Relaxed structures from a DFT study of interstitial S at the 1/2⟨110⟩ 60° dislocation in Cu (Fm-3m)

They can include metastable forms and reference structures, such as a clean host or a free molecule. Learned potentials proposed many of the starting structures, and made any amorphous part.

The host after the guest has left (Cu630), relaxed in PBEsol with the first 426 atoms held:
630
Lattice="38.3183 0 -0.6299 1.134 24.7042 0.6525 0 0 7.559" pbc="T T T"
Cu 18.339 0.992 -0.262
Cu 37.302 9.267 -0.253
Cu 19.851 2.97 -0.183
Cu 25.798 4.902 -0.086
Cu 21.376 4.965 -0.121
Cu 16.905 5.121 -0.135
Cu 22.924 6.986 -0.073
Cu 27.272 6.958 -0.053
Cu 31.613 7.018 -0.056
Cu 18.603 7.118 -0.092
Cu 35.933 7.139 -0.117
Cu 33.022 9.123 -0.106
Cu 36.321 1.027 0.007
Cu 37.722 3.107 0.033
Cu 30.205 4.933 -0.049
Cu 34.618 5.036 -0.019
Cu 24.434 9.028 -0.037
Cu 28.729 9.04 -0.048
Cu 20.152 9.137 -0.045
Cu 21.645 11.161 -0.004
Cu 1.882 7.311 0.271
Cu 2.519 1.179 0.718
Cu 0.779 5.183 0.729
Cu 3.948 3.23 0.837
Cu 7.054 1.239 0.867
Cu 38.01 13.446 0.908
Cu 20.588 0.906 1.011
Cu 16.083 1.089 0.986
Cu 11.574 1.232 0.953
Cu 8.514 3.272 1.002
Cu 5.376 5.264 1.049
Cu 36.582 11.314 0.997
Cu 22.087 2.905 1.091
Cu 17.604 3.058 1.067
Cu 13.071 3.241 1.051
Cu 19.151 5.034 1.129
Cu 14.624 5.216 1.125
Cu 9.965 5.306 1.124
Cu 38.073 7.225 1.056
Cu 35.164 9.186 1.094
Cu 23.59 4.921 1.154
Cu 28.002 4.907 1.194
Cu 32.408 4.977 1.225
Cu 20.756 7.04 1.176
Cu 25.098 6.959 1.198
Cu 29.444 6.98 1.209
Cu 33.777 7.071 1.185
Cu 16.478 7.215 1.163
Cu 8.213 7.37 1.197
Cu 12.332 7.409 1.169
Cu 26.582 9.021 1.222
Cu 22.288 9.067 1.22
Cu 30.876 9.075 1.191
Cu 18.027 9.23 1.212
Cu 13.807 9.441 1.219
Cu 9.595 9.493 1.25
Cu 35.471 3.026 1.258
Cu 36.843 5.107 1.274
Cu 5.38 9.435 1.33
Cu 19.519 11.247 1.256
Cu 6.79 11.538 1.327
Cu 15.279 11.455 1.26
Cu 11.032 11.574 1.276
Cu 20.992 13.262 1.296
Cu 16.753 13.47 1.3
Cu 8.23 13.638 1.325
Cu 12.496 13.624 1.302
Cu 18.243 15.485 1.344
Cu 9.696 15.72 1.333
Cu 13.987 15.659 1.337
Cu 6.839 17.767 1.347
Cu 3.883 19.775 1.335
Cu 2.234 23.81 1.326
Cu 4.005 7.338 1.35
Cu 2.533 11.462 1.442
Cu 3.964 13.57 1.393
Cu 1.111 15.571 1.445
Cu 5.401 15.675 1.358
Cu 2.503 17.683 1.365
Cu 15.524 17.684 1.382
Cu 11.186 17.778 1.36
Cu 17.148 19.687 1.429
Cu 8.288 19.837 1.367
Cu 12.703 19.811 1.406
Cu 5.296 21.849 1.355
Cu 9.753 21.882 1.421
Cu 6.732 23.905 1.412
Cu 1.119 9.351 1.524
Cu 18.7 21.659 1.49
Cu 14.21 21.822 1.469
Cu 15.713 23.815 1.548
Cu 11.227 23.913 1.505
Cu 20.22 23.628 1.573
Cu 0.26 1.11 1.93
Cu 1.669 3.186 1.986
Cu 4.785 1.219 2.052
Cu 9.318 1.248 2.18
Cu 13.827 1.177 2.232
Cu 6.231 3.251 2.2
Cu 3.078 5.236 2.17
Cu 38.716 11.397 2.162
Cu 18.339 0.992 2.257
Cu 19.851 2.97 2.336
Cu 15.343 3.156 2.32
Cu 10.794 3.279 2.294
Cu 37.302 9.267 2.267
Cu 25.798 4.902 2.434
Cu 21.376 4.965 2.399
Cu 16.905 5.121 2.384
Cu 7.662 5.286 2.365
Cu 12.299 5.29 2.387
Cu 22.924 6.986 2.447
Cu 18.603 7.118 2.427
Cu 35.933 7.139 2.403
Cu 14.389 7.326 2.424
Cu 10.282 7.41 2.438
Cu 33.022 9.123 2.414
Cu 36.321 1.027 2.526
Cu 30.205 4.933 2.47
Cu 34.618 5.036 2.501
Cu 27.272 6.958 2.466
Cu 31.613 7.018 2.463
Cu 6.117 7.343 2.503
Cu 24.434 9.028 2.483
Cu 28.729 9.04 2.472
Cu 20.152 9.137 2.475
Cu 15.915 9.339 2.473
Cu 7.49 9.461 2.54
Cu 11.7 9.499 2.49
Cu 21.645 11.161 2.515
Cu 17.398 11.351 2.517
Cu 13.156 11.537 2.525
Cu 37.722 3.107 2.552
Cu 4.665 11.505 2.634
Cu 8.911 11.566 2.556
Cu 18.872 13.364 2.558
Cu 6.098 13.609 2.611
Cu 10.362 13.648 2.569
Cu 14.627 13.561 2.56
Cu 16.121 15.583 2.602
Cu 7.548 15.706 2.6
Cu 11.843 15.705 2.593
Cu 4.669 17.732 2.61
Cu 13.359 17.744 2.632
Cu 9.011 17.784 2.611
Cu 1.675 19.72 2.579
Cu 6.086 19.815 2.609
Cu 10.493 19.836 2.647
Cu 3.066 21.799 2.589
Cu 7.524 21.876 2.647
Cu 4.482 23.87 2.623
Cu 3.256 9.406 2.669
Cu 1.828 13.517 2.715
Cu 3.254 15.63 2.651
Cu 17.672 17.601 2.65
Cu 19.401 19.596 2.692
Cu 14.919 19.76 2.68
Cu 16.449 21.751 2.742
Cu 11.98 21.866 2.709
Cu 8.982 23.918 2.724
Cu 1.882 7.311 2.79
Cu 17.964 23.725 2.821
Cu 13.468 23.881 2.791
Cu 2.519 1.179 3.238
Cu 0.779 5.183 3.249
Cu 7.054 1.239 3.387
Cu 3.948 3.23 3.357
Cu 38.01 13.446 3.427
Cu 20.588 0.906 3.531
Cu 16.083 1.089 3.505
Cu 11.574 1.232 3.472
Cu 8.514 3.272 3.521
Cu 36.582 11.314 3.517
Cu 22.087 2.905 3.61
Cu 17.604 3.058 3.587
Cu 13.071 3.241 3.571
Cu 19.151 5.034 3.649
Cu 14.624 5.216 3.644
Cu 5.376 5.264 3.569
Cu 9.965 5.306 3.644
Cu 38.073 7.225 3.576
Cu 35.164 9.186 3.614
Cu 23.59 4.921 3.674
Cu 28.002 4.907 3.713
Cu 32.408 4.977 3.744
Cu 20.756 7.04 3.696
Cu 25.098 6.959 3.718
Cu 29.444 6.98 3.729
Cu 33.777 7.071 3.705
Cu 16.478 7.215 3.683
Cu 8.213 7.37 3.717
Cu 12.332 7.409 3.689
Cu 26.582 9.021 3.741
Cu 22.288 9.067 3.739
Cu 30.876 9.075 3.711
Cu 18.027 9.23 3.732
Cu 13.807 9.441 3.739
Cu 35.471 3.026 3.777
Cu 36.843 5.107 3.793
Cu 5.38 9.435 3.849
Cu 9.595 9.493 3.769
Cu 19.519 11.247 3.776
Cu 6.79 11.538 3.847
Cu 15.279 11.455 3.779
Cu 11.032 11.574 3.796
Cu 20.992 13.262 3.816
Cu 16.753 13.47 3.819
Cu 8.23 13.638 3.844
Cu 12.496 13.624 3.822
Cu 2.234 23.81 3.846
Cu 4.005 7.338 3.87
Cu 3.964 13.57 3.913
Cu 18.243 15.485 3.864
Cu 5.401 15.675 3.878
Cu 9.696 15.72 3.853
Cu 13.987 15.659 3.857
Cu 2.503 17.683 3.885
Cu 15.524 17.684 3.902
Cu 6.839 17.767 3.866
Cu 11.186 17.778 3.88
Cu 17.148 19.687 3.948
Cu 3.883 19.775 3.854
Cu 8.288 19.837 3.887
Cu 12.703 19.811 3.925
Cu 5.296 21.849 3.875
Cu 9.753 21.882 3.941
Cu 6.732 23.905 3.932
Cu 1.119 9.351 4.043
Cu 2.533 11.462 3.961
Cu 1.111 15.571 3.965
Cu 18.7 21.659 4.01
Cu 14.21 21.822 3.989
Cu 11.227 23.913 4.024
Cu 20.22 23.628 4.093
Cu 15.713 23.815 4.068
Cu 0.26 1.11 4.449
Cu 1.669 3.186 4.505
Cu 4.785 1.219 4.571
Cu 9.318 1.248 4.7
Cu 6.231 3.251 4.719
Cu 3.078 5.236 4.69
Cu 38.716 11.397 4.681
Cu 18.339 0.992 4.777
Cu 13.827 1.177 4.751
Cu 15.343 3.156 4.84
Cu 10.794 3.279 4.814
Cu 37.302 9.267 4.786
Cu 19.851 2.97 4.856
Cu 21.376 4.965 4.919
Cu 16.905 5.121 4.904
Cu 7.662 5.286 4.885
Cu 12.299 5.29 4.907
Cu 18.603 7.118 4.947
Cu 35.933 7.139 4.922
Cu 14.389 7.326 4.943
Cu 33.022 9.123 4.934
Cu 36.321 1.027 5.046
Cu 25.798 4.902 4.953
Cu 30.205 4.933 4.99
Cu 34.618 5.036 5.02
Cu 22.924 6.986 4.966
Cu 27.272 6.958 4.986
Cu 31.613 7.018 4.983
Cu 6.117 7.343 5.022
Cu 10.282 7.41 4.958
Cu 24.434 9.028 5.003
Cu 28.729 9.04 4.992
Cu 20.152 9.137 4.994
Cu 15.915 9.339 4.992
Cu 11.7 9.499 5.01
Cu 21.645 11.161 5.035
Cu 17.398 11.351 5.037
Cu 13.156 11.537 5.045
Cu 37.722 3.107 5.072
Cu 7.49 9.461 5.06
Cu 8.911 11.566 5.076
Cu 18.872 13.364 5.078
Cu 6.098 13.609 5.131
Cu 10.362 13.648 5.089
Cu 14.627 13.561 5.08
Cu 16.121 15.583 5.122
Cu 7.548 15.706 5.12
Cu 11.843 15.705 5.113
Cu 4.669 17.732 5.129
Cu 9.011 17.784 5.13
Cu 1.675 19.72 5.099
Cu 6.086 19.815 5.129
Cu 3.066 21.799 5.109
Cu 4.482 23.87 5.142
Cu 3.256 9.406 5.188
Cu 4.665 11.505 5.153
Cu 1.828 13.517 5.234
Cu 3.254 15.63 5.17
Cu 17.672 17.601 5.17
Cu 13.359 17.744 5.151
Cu 19.401 19.596 5.211
Cu 10.493 19.836 5.167
Cu 14.919 19.76 5.199
Cu 7.524 21.876 5.167
Cu 11.98 21.866 5.229
Cu 8.982 23.918 5.244
Cu 1.882 7.311 5.31
Cu 16.449 21.751 5.262
Cu 17.964 23.725 5.341
Cu 13.468 23.881 5.311
Cu 2.519 1.179 5.758
Cu 0.779 5.183 5.768
Cu 7.054 1.239 5.907
Cu 3.948 3.23 5.877
Cu 38.01 13.446 5.947
Cu 16.083 1.089 6.025
Cu 11.574 1.232 5.992
Cu 8.514 3.272 6.041
Cu 36.582 11.314 6.036
Cu 20.588 0.906 6.05
Cu 22.087 2.905 6.13
Cu 17.604 3.058 6.107
Cu 13.071 3.241 6.09
Cu 5.376 5.264 6.088
Cu 38.073 7.225 6.096
Cu 35.164 9.186 6.133
Cu 23.59 4.921 6.194
Cu 28.002 4.907 6.233
Cu 19.151 5.034 6.168
Cu 14.624 5.216 6.164
Cu 9.965 5.306 6.164
Cu 20.756 7.04 6.215
Cu 25.098 6.959 6.237
Cu 29.444 6.98 6.249
Cu 33.777 7.071 6.224
Cu 16.478 7.215 6.202
Cu 8.213 7.37 6.236
Cu 12.332 7.409 6.209
Cu 30.876 9.075 6.231
Cu 35.471 3.026 6.297
Cu 32.408 4.977 6.264
Cu 36.843 5.107 6.313
Cu 26.582 9.021 6.261
Cu 22.288 9.067 6.259
Cu 18.027 9.23 6.251
Cu 13.807 9.441 6.258
Cu 9.595 9.493 6.289
Cu 19.519 11.247 6.296
Cu 15.279 11.455 6.299
Cu 11.032 11.574 6.316
Cu 20.992 13.262 6.335
Cu 16.753 13.47 6.339
Cu 12.496 13.624 6.342
Cu 4.005 7.338 6.389
Cu 5.38 9.435 6.369
Cu 6.79 11.538 6.367
Cu 3.964 13.57 6.433
Cu 8.23 13.638 6.364
Cu 18.243 15.485 6.384
Cu 5.401 15.675 6.397
Cu 9.696 15.72 6.373
Cu 13.987 15.659 6.377
Cu 2.503 17.683 6.404
Cu 15.524 17.684 6.422
Cu 6.839 17.767 6.386
Cu 11.186 17.778 6.4
Cu 3.883 19.775 6.374
Cu 8.288 19.837 6.406
Cu 12.703 19.811 6.445
Cu 5.296 21.849 6.395
Cu 2.234 23.81 6.365
Cu 2.533 11.462 6.481
Cu 1.111 15.571 6.484
Cu 17.148 19.687 6.468
Cu 18.7 21.659 6.53
Cu 14.21 21.822 6.509
Cu 9.753 21.882 6.461
Cu 6.732 23.905 6.452
Cu 11.227 23.913 6.544
Cu 1.119 9.351 6.563
Cu 20.22 23.628 6.614
Cu 15.713 23.815 6.588
Cu 0.26 1.11 6.969
Cu 1.669 3.186 7.025
Cu 4.785 1.219 7.091
Cu 9.318 1.248 7.22
Cu 6.231 3.251 7.239
Cu 3.078 5.236 7.209
Cu 38.716 11.397 7.201
Cu 13.827 1.177 7.271
Cu 10.794 3.279 7.334
Cu 15.343 3.156 7.359
Cu 7.662 5.286 7.405
Cu 12.299 5.29 7.426
Cu 6.117 7.343 7.542
Cu 14.389 7.326 7.463
Cu 10.282 7.41 7.478
Cu 15.915 9.339 7.512
Cu 11.7 9.499 7.53
Cu 7.49 9.461 7.58
Cu 17.398 11.351 7.556
Cu 13.156 11.537 7.565
Cu 8.911 11.566 7.595
Cu 18.872 13.364 7.599
Cu 10.362 13.648 7.61
Cu 14.627 13.561 7.599
Cu 16.121 15.583 7.641
Cu 7.548 15.706 7.64
Cu 11.843 15.705 7.633
Cu 4.669 17.732 7.649
Cu 1.675 19.72 7.619
Cu 6.086 19.815 7.648
Cu 3.066 21.799 7.628
Cu 3.256 9.406 7.708
Cu 4.665 11.505 7.673
Cu 6.098 13.609 7.651
Cu 3.254 15.63 7.69
Cu 17.672 17.601 7.689
Cu 13.359 17.744 7.671
Cu 9.011 17.784 7.651
Cu 19.401 19.596 7.732
Cu 10.493 19.836 7.686
Cu 14.919 19.76 7.72
Cu 7.524 21.876 7.688
Cu 11.98 21.866 7.75
Cu 4.482 23.87 7.662
Cu 1.828 13.517 7.754
Cu 16.449 21.751 7.781
Cu 8.982 23.918 7.763
Cu 13.468 23.881 7.83
Cu 17.964 23.725 7.86
Cu 22.832 0.849 -0.23
Cu 27.319 0.824 -0.158
Cu 34.447 11.238 -0.177
Cu 31.819 0.883 -0.058
Cu 24.316 2.868 -0.148
Cu 28.772 2.869 -0.084
Cu 30.176 11.14 -0.063
Cu 31.608 13.244 -0.091
Cu 33.232 2.955 -0.027
Cu 25.912 11.091 -0.016
Cu 23.116 13.19 0.029
Cu 27.361 13.18 -0.005
Cu 28.779 15.287 0.007
Cu 30.153 17.401 0.038
Cu 24.569 15.237 0.063
Cu 20.354 15.375 0.083
Cu 25.976 17.338 0.116
Cu 21.87 17.389 0.132
Cu 24.023 19.44 0.17
Cu 28.648 19.46 0.2
Cu 25.514 21.459 0.268
Cu 22.476 23.546 0.329
Cu 33.235 19.515 0.426
Cu 30.077 21.495 0.373
Cu 26.986 23.493 0.385
Cu 31.522 23.529 0.521
Cu 34.637 21.571 0.586
Cu 36.044 23.65 0.635
Cu 37.772 19.652 0.662
Cu 39.147 21.733 0.675
Cu 36.521 17.537 0.845
Cu 35.156 15.407 1.006
Cu 25.073 0.824 1.058
Cu 26.544 2.858 1.142
Cu 33.741 13.292 1.096
Cu 29.569 0.842 1.155
Cu 34.068 0.947 1.237
Cu 31.001 2.901 1.207
Cu 28.044 11.108 1.226
Cu 32.311 11.181 1.15
Cu 29.481 13.21 1.22
Cu 30.892 15.312 1.213
Cu 32.267 17.405 1.173
Cu 23.778 11.106 1.253
Cu 25.24 13.164 1.277
Cu 22.461 15.28 1.336
Cu 26.673 15.254 1.301
Cu 23.923 17.323 1.386
Cu 28.052 17.379 1.353
Cu 19.79 17.499 1.394
Cu 26.351 19.438 1.436
Cu 21.692 19.502 1.432
Cu 30.932 19.483 1.527
Cu 23.237 21.485 1.509
Cu 27.795 21.473 1.565
Cu 24.729 23.501 1.61
Cu 32.36 21.518 1.743
Cu 29.252 23.506 1.703
Cu 33.785 23.576 1.849
Cu 35.526 19.575 1.85
Cu 36.898 21.653 1.903
Cu 38.3 23.734 1.927
Cu 38.664 17.62 2.031
Cu 37.291 15.494 2.157
Cu 34.392 17.445 2.246
Cu 22.832 0.848 2.29
Cu 34.447 11.238 2.343
Cu 35.876 13.362 2.262
Cu 27.319 0.824 2.361
Cu 24.316 2.868 2.372
Cu 28.772 2.869 2.436
Cu 31.608 13.244 2.429
Cu 33.019 15.345 2.385
Cu 31.819 0.883 2.461
Cu 33.232 2.955 2.492
Cu 25.912 11.091 2.504
Cu 30.176 11.139 2.456
Cu 23.116 13.19 2.549
Cu 27.361 13.18 2.514
Cu 28.778 15.287 2.527
Cu 24.569 15.237 2.583
Cu 20.354 15.375 2.603
Cu 25.976 17.338 2.636
Cu 30.153 17.401 2.557
Cu 21.87 17.389 2.652
Cu 24.023 19.44 2.69
Cu 28.647 19.459 2.72
Cu 25.514 21.459 2.788
Cu 20.964 21.561 2.758
Cu 22.476 23.546 2.848
Cu 33.235 19.514 2.945
Cu 30.077 21.494 2.893
Cu 26.986 23.493 2.905
Cu 31.521 23.529 3.04
Cu 34.636 21.571 3.106
Cu 37.772 19.652 3.181
Cu 39.147 21.733 3.195
Cu 36.044 23.65 3.154
Cu 36.521 17.537 3.365
Cu 35.156 15.407 3.526
Cu 25.073 0.824 3.578
Cu 33.741 13.292 3.615
Cu 29.569 0.842 3.674
Cu 26.544 2.857 3.661
Cu 31.001 2.901 3.726
Cu 28.044 11.108 3.746
Cu 32.311 11.181 3.67
Cu 29.481 13.21 3.74
Cu 30.892 15.312 3.732
Cu 32.267 17.405 3.693
Cu 34.068 0.947 3.757
Cu 23.778 11.106 3.772
Cu 25.24 13.164 3.796
Cu 26.673 15.254 3.821
Cu 22.461 15.28 3.856
Cu 23.923 17.323 3.906
Cu 28.052 17.378 3.873
Cu 19.79 17.498 3.914
Cu 26.35 19.438 3.956
Cu 21.692 19.502 3.951
Cu 30.932 19.482 4.047
Cu 23.237 21.485 4.028
Cu 27.795 21.473 4.085
Cu 24.729 23.501 4.129
Cu 29.251 23.506 4.222
Cu 32.36 21.518 4.263
Cu 35.526 19.575 4.37
Cu 36.898 21.653 4.422
Cu 33.785 23.576 4.369
Cu 38.3 23.734 4.446
Cu 38.664 17.62 4.55
Cu 37.291 15.494 4.677
Cu 22.832 0.849 4.809
Cu 35.876 13.362 4.782
Cu 34.392 17.445 4.766
Cu 27.319 0.824 4.881
Cu 24.316 2.868 4.892
Cu 34.447 11.238 4.863
Cu 31.608 13.244 4.949
Cu 33.019 15.345 4.905
Cu 31.819 0.883 4.981
Cu 28.772 2.869 4.955
Cu 33.232 2.955 5.012
Cu 25.912 11.091 5.023
Cu 30.176 11.139 4.976
Cu 27.361 13.18 5.034
Cu 28.779 15.287 5.047
Cu 23.116 13.19 5.069
Cu 24.569 15.237 5.102
Cu 20.354 15.375 5.122
Cu 30.153 17.401 5.077
Cu 25.976 17.338 5.155
Cu 21.87 17.389 5.172
Cu 24.023 19.44 5.21
Cu 28.647 19.46 5.239
Cu 25.514 21.459 5.308
Cu 20.964 21.561 5.278
Cu 30.077 21.494 5.413
Cu 22.476 23.546 5.368
Cu 26.986 23.493 5.425
Cu 33.235 19.515 5.465
Cu 34.637 21.571 5.626
Cu 31.521 23.529 5.56
Cu 37.772 19.652 5.701
Cu 39.147 21.733 5.714
Cu 36.044 23.65 5.674
Cu 36.521 17.537 5.885
Cu 35.156 15.407 6.045
Cu 25.073 0.824 6.098
Cu 33.741 13.292 6.135
Cu 29.569 0.842 6.194
Cu 26.544 2.858 6.181
Cu 31.001 2.902 6.246
Cu 32.311 11.181 6.189
Cu 32.267 17.405 6.212
Cu 34.068 0.947 6.276
Cu 23.778 11.106 6.292
Cu 28.043 11.108 6.266
Cu 25.24 13.164 6.316
Cu 29.481 13.21 6.26
Cu 26.673 15.254 6.341
Cu 30.892 15.312 6.252
Cu 22.461 15.28 6.375
Cu 23.923 17.323 6.426
Cu 28.052 17.378 6.393
Cu 19.79 17.499 6.433
Cu 26.351 19.438 6.475
Cu 21.692 19.502 6.471
Cu 23.237 21.484 6.548
Cu 30.933 19.482 6.567
Cu 27.795 21.473 6.604
Cu 24.729 23.501 6.649
Cu 29.251 23.506 6.742
Cu 32.36 21.518 6.782
Cu 35.526 19.575 6.89
Cu 36.898 21.653 6.942
Cu 33.786 23.576 6.889
Cu 38.3 23.734 6.966
Cu 38.664 17.62 7.07
Cu 37.291 15.494 7.196
Cu 35.876 13.362 7.301
Cu 34.392 17.445 7.286
Cu 33.019 15.345 7.424
Cu 20.964 21.561 7.797

The defect in the perfect supercell (Cu243S), relaxed in PBEsol with the first 30 atoms held:
244
Lattice="19.6389 0 1.2598 10.9105 18.5157 1.2598 0 0 7.559" pbc="T T T"
Cu 8.001 2.057 1.26
Cu 5.092 4.115 1.26
Cu 9.456 4.115 1.26
Cu 7.274 4.115 2.52
Cu 4.364 6.172 2.52
Cu 21.821 6.172 2.52
Cu 18.912 8.229 2.52
Cu 8.001 2.057 3.78
Cu 5.092 4.115 3.78
Cu 9.456 4.115 3.78
Cu 16.729 8.229 3.78
Cu 21.094 8.229 3.78
Cu 18.184 10.287 3.78
Cu 7.274 4.115 5.039
Cu 4.364 6.172 5.039
Cu 21.821 6.172 5.039
Cu 18.912 8.229 5.039
Cu 8.001 2.057 6.299
Cu 5.092 4.115 6.299
Cu 9.456 4.115 6.299
Cu 16.729 8.229 6.299
Cu 21.094 8.229 6.299
Cu 18.184 10.287 6.299
Cu 7.274 4.115 7.559
Cu 4.364 6.172 7.559
Cu 21.821 6.172 7.559
Cu 18.912 8.229 7.559
Cu 16.729 8.229 8.819
Cu 21.094 8.229 8.819
Cu 18.184 10.287 8.819
Cu 13.823 10.285 1.248
Cu 2.234 0.018 1.267
Cu 6.562 0.004 1.263
Cu 10.908 0.001 1.267
Cu 15.26 0.035 1.287
Cu 3.659 2.067 1.264
Cu 12.364 2.057 1.268
Cu 16.717 2.116 1.269
Cu 13.817 4.121 1.267
Cu 6.546 6.159 1.261
Cu 10.913 6.159 1.263
Cu 15.273 6.182 1.261
Cu 8.002 8.197 1.26
Cu 12.37 8.212 1.26
Cu 9.464 10.238 1.263
Cu 10.939 12.282 1.264
Cu 12.438 14.399 1.263
Cu 4.392 0.003 2.524
Cu 8.733 0.003 2.523
Cu 13.075 0.01 2.531
Cu 1.454 2.058 2.515
Cu 5.827 2.06 2.522
Cu 10.181 2.06 2.522
Cu 14.541 2.075 2.534
Cu 18.912 2.121 2.529
Cu 2.91 4.114 2.52
Cu 11.637 4.109 2.523
Cu 15.995 4.144 2.527
Cu 20.369 4.139 2.523
Cu 8.729 6.157 2.522
Cu 13.094 6.165 2.519
Cu 17.455 6.188 2.522
Cu 5.816 8.204 2.524
Cu 10.189 8.202 2.523
Cu 14.549 8.229 2.513
Cu 23.257 8.203 2.519
Cu 7.271 10.228 2.528
Cu 24.672 10.204 2.52
Cu 11.652 10.254 2.517
Cu 16.007 10.283 2.511
Cu 20.353 10.282 2.52
Cu 26.046 12.146 2.506
Cu 13.117 12.328 2.502
Cu 17.456 12.342 2.513
Cu 21.785 12.335 2.522
Cu 10.155 14.418 2.453
Cu 14.582 14.399 2.518
Cu 18.911 14.401 2.522
Cu 23.216 14.392 2.53
Cu 16.026 16.461 2.522
Cu 20.36 16.461 2.529
Cu 24.69 16.459 2.549
Cu 17.393 0.161 2.611
Cu 8.764 12.222 2.579
Cu 11.758 16.463 2.573
Cu 27.285 14.025 2.802
Cu 29.325 16.91 2.788
Cu 10.936 12.329 3.747
Cu 12.387 14.385 3.744
Cu 2.193 0.003 3.771
Cu 6.564 0.002 3.783
Cu 10.9 0.006 3.786
Cu 15.246 0.017 3.796
Cu 19.632 0 3.755
Cu 3.641 2.059 3.778
Cu 12.356 2.063 3.785
Cu 16.704 2.13 3.82
Cu 13.815 4.123 3.785
Cu 18.181 4.147 3.786
Cu 6.547 6.164 3.782
Cu 10.915 6.155 3.781
Cu 15.269 6.187 3.78
Cu 19.64 6.183 3.781
Cu 8.005 8.203 3.784
Cu 12.375 8.203 3.774
Cu 9.477 10.232 3.802
Cu 13.834 10.272 3.765
Cu 22.526 10.275 3.784
Cu 15.294 12.335 3.764
Cu 19.62 12.341 3.78
Cu 23.944 12.321 3.79
Cu 16.755 14.401 3.774
Cu 21.068 14.399 3.788
Cu 13.875 16.455 3.8
Cu 18.194 16.461 3.783
Cu 22.529 16.46 3.796
Cu 26.913 16.453 3.792
Cu 25.28 14.408 3.874
Cu 0.018 0.025 5.038
Cu 4.389 0.006 5.034
Cu 8.733 0.002 5.045
Cu 13.071 0.014 5.046
Cu 1.461 2.067 5.039
Cu 5.827 2.061 5.038
Cu 10.181 2.058 5.045
Cu 18.91 2.071 5.034
Cu 2.911 4.115 5.038
Cu 11.637 4.109 5.045
Cu 20.366 4.121 5.038
Cu 8.731 6.157 5.041
Cu 13.094 6.166 5.044
Cu 17.454 6.188 5.041
Cu 5.819 8.225 5.039
Cu 10.194 8.192 5.046
Cu 14.548 8.232 5.037
Cu 23.277 8.231 5.041
Cu 11.662 10.235 5.015
Cu 7.275 10.277 5.032
Cu 16.004 10.285 5.035
Cu 20.358 10.283 5.041
Cu 24.731 10.289 5.037
Cu 13.127 12.322 5.002
Cu 17.453 12.342 5.038
Cu 21.789 12.338 5.045
Cu 26.185 12.352 5.015
Cu 10.221 14.374 4.965
Cu 14.603 14.395 5.011
Cu 18.909 14.4 5.043
Cu 16.035 16.461 5.046
Cu 20.359 16.46 5.046
Cu 17.44 0.04 5.074
Cu 14.529 2.083 5.05
Cu 15.988 4.154 5.053
Cu 8.745 12.309 5.061
Cu 23.198 14.402 5.082
Cu 27.628 14.397 5.122
Cu 11.675 16.454 5.056
Cu 24.705 16.479 5.059
Cu 29.097 16.471 5.118
Cu 10.961 12.222 6.223
Cu 12.501 14.395 6.219
Cu 2.233 0.02 6.288
Cu 6.56 0.004 6.301
Cu 10.907 0.002 6.31
Cu 15.246 0.053 6.295
Cu 3.66 2.067 6.296
Cu 12.361 2.059 6.309
Cu 16.718 2.101 6.31
Cu 13.814 4.123 6.309
Cu 18.18 4.138 6.295
Cu 6.545 6.163 6.297
Cu 10.915 6.153 6.304
Cu 15.269 6.189 6.303
Cu 19.638 6.181 6.297
Cu 8.004 8.207 6.294
Cu 12.372 8.21 6.3
Cu 9.463 10.242 6.302
Cu 13.823 10.284 6.291
Cu 22.544 10.287 6.299
Cu 15.279 12.344 6.291
Cu 19.623 12.342 6.3
Cu 23.989 12.344 6.296
Cu 16.746 14.4 6.297
Cu 21.058 14.403 6.316
Cu 25.415 14.406 6.336
Cu 13.863 16.468 6.301
Cu 18.197 16.46 6.304
Cu 22.521 16.467 6.309
Cu 26.885 16.481 6.293
Cu 10.497 14.192 7.379
Cu 0.137 0.193 7.544
Cu 7.273 10.234 7.55
Cu 13.096 12.343 7.539
Cu 27.591 14.337 7.524
Cu 29.142 16.524 7.528
Cu 4.395 0.008 7.561
Cu 8.733 0.003 7.564
Cu 13.085 0.004 7.573
Cu 17.456 0.088 7.581
Cu 1.511 2.138 7.558
Cu 5.831 2.061 7.56
Cu 10.18 2.059 7.564
Cu 14.539 2.079 7.572
Cu 18.916 2.117 7.55
Cu 2.928 4.14 7.559
Cu 11.637 4.108 7.566
Cu 15.995 4.143 7.563
Cu 20.369 4.141 7.556
Cu 8.729 6.16 7.559
Cu 13.093 6.168 7.564
Cu 17.455 6.185 7.558
Cu 5.817 8.206 7.556
Cu 10.188 8.199 7.56
Cu 14.548 8.233 7.557
Cu 23.274 8.227 7.558
Cu 11.649 10.247 7.555
Cu 16.005 10.285 7.553
Cu 20.357 10.284 7.557
Cu 24.724 10.277 7.56
Cu 8.73 12.28 7.582
Cu 17.453 12.342 7.556
Cu 21.796 12.341 7.555
Cu 26.167 12.32 7.56
Cu 14.591 14.405 7.552
Cu 18.9 14.4 7.564
Cu 23.234 14.399 7.573
Cu 11.702 16.481 7.579
Cu 16.031 16.465 7.56
Cu 20.36 16.461 7.569
Cu 24.67 16.466 7.558
Cu 18.182 4.151 8.819
Cu 19.64 6.186 8.819
Cu 22.524 10.276 8.816
Cu 15.279 12.342 8.805
Cu 19.625 12.341 8.816
Cu 23.947 12.322 8.813
Cu 16.741 14.402 8.819
Cu 21.068 14.399 8.823
Cu 25.378 14.374 8.847
Cu 13.869 16.468 8.82
Cu 18.193 16.462 8.824
Cu 22.524 16.458 8.835
Cu 26.757 16.569 8.773
S 28.49 15.331 9.3
